Relaxed crystal structures

AgBa2O2I (R-3m), relaxed in r2SCAN+rVV10:
{"group": "R-3m", "cell": {"a": 4.296, "c": 31.841}, "sites": [["Ba", "6c", 0, 0, 0.2492], ["Ag", "3a", 0, 0, 0], ["O", "6c", 0, 0, 0.0634], ["I", "3b", 0, 0, 0.5]]}

Ba2CuO2I (C2/m), relaxed in PBE:
{"group": "C2/m", "cell": {"a": 10.733, "b": 4.52, "c": 8.034, "beta": 105.41}, "sites": [["Ba", "4i", 0.7549, 0, 0.2045], ["Cu", "2a", 0, 0, 0], ["O", "4i", 0.1736, 0, 0.073], ["I", "2d", 0, 0.5, 0.5]]}

Ba2CuO2I (C2/m), relaxed in r2SCAN+rVV10:
{"group": "C2/m", "cell": {"a": 10.49, "b": 4.506, "c": 7.635, "beta": 104.13}, "sites": [["Ba", "4i", 0.7523, 0, 0.2131], ["Cu", "2a", 0, 0, 0], ["O", "4i", 0.1738, 0, 0.0798], ["I", "2d", 0, 0.5, 0.5]]}

Ba2AuO2I (C2/m), relaxed in r2SCAN+rVV10:
{"group": "C2/m", "cell": {"a": 10.753, "b": 4.597, "c": 7.44, "beta": 103.77}, "sites": [["Ba", "4i", 0.7557, 0, 0.2203], ["Au", "2a", 0, 0, 0], ["O", "4i", 0.1892, 0, 0.0951], ["I", "2d", 0, 0.5, 0.5]]}

Ba2CuO2I (C2/m), relaxed in PBE:
{"group": "C2/m", "cell": {"a": 12.312, "b": 4.353, "c": 12.467, "beta": 101.85}, "sites": [["Ba", "4i", 0.793, 0, 0.2914], ["Ba", "4i", 0.368, 0, 0.0461], ["Cu", "4i", 0.0676, 0, 0.1563], ["O", "4i", 0.2155, 0, 0.1498], ["O", "4i", 0.9166, 0, 0.1478], ["I", "4i", 0.1152, 0, 0.4109]]}

Ba2AuO2Br (Immm), relaxed in r2SCAN+rVV10:
{"group": "Immm", "cell": {"a": 5.022, "b": 5.398, "c": 10.47}, "sites": [["Ba", "4i", 0, 0, 0.2722], ["Au", "2b", 0, 0.5, 0.5], ["O", "4j", 0.5, 0, 0.1919], ["Br", "2d", 0.5, 0, 0.5]]}

Ba2AuO2I (I4/mmm), relaxed in r2SCAN+rVV10:
{"group": "I4/mmm", "cell": {"a": 5.255, "c": 10.662}, "sites": [["Ba", "4d", 0, 0.5, 0.25], ["Au", "2a", 0, 0, 0], ["O", "4e", 0, 0, 0.1897], ["I", "2b", 0, 0, 0.5]]}

Ba2CuO2I (I4/mmm), relaxed in r2SCAN+rVV10:
{"group": "I4/mmm", "cell": {"a": 5.185, "c": 10.424}, "sites": [["Ba", "4d", 0, 0.5, 0.25], ["Cu", "2a", 0, 0, 0], ["O", "4e", 0, 0, 0.1746], ["I", "2b", 0, 0, 0.5]]}
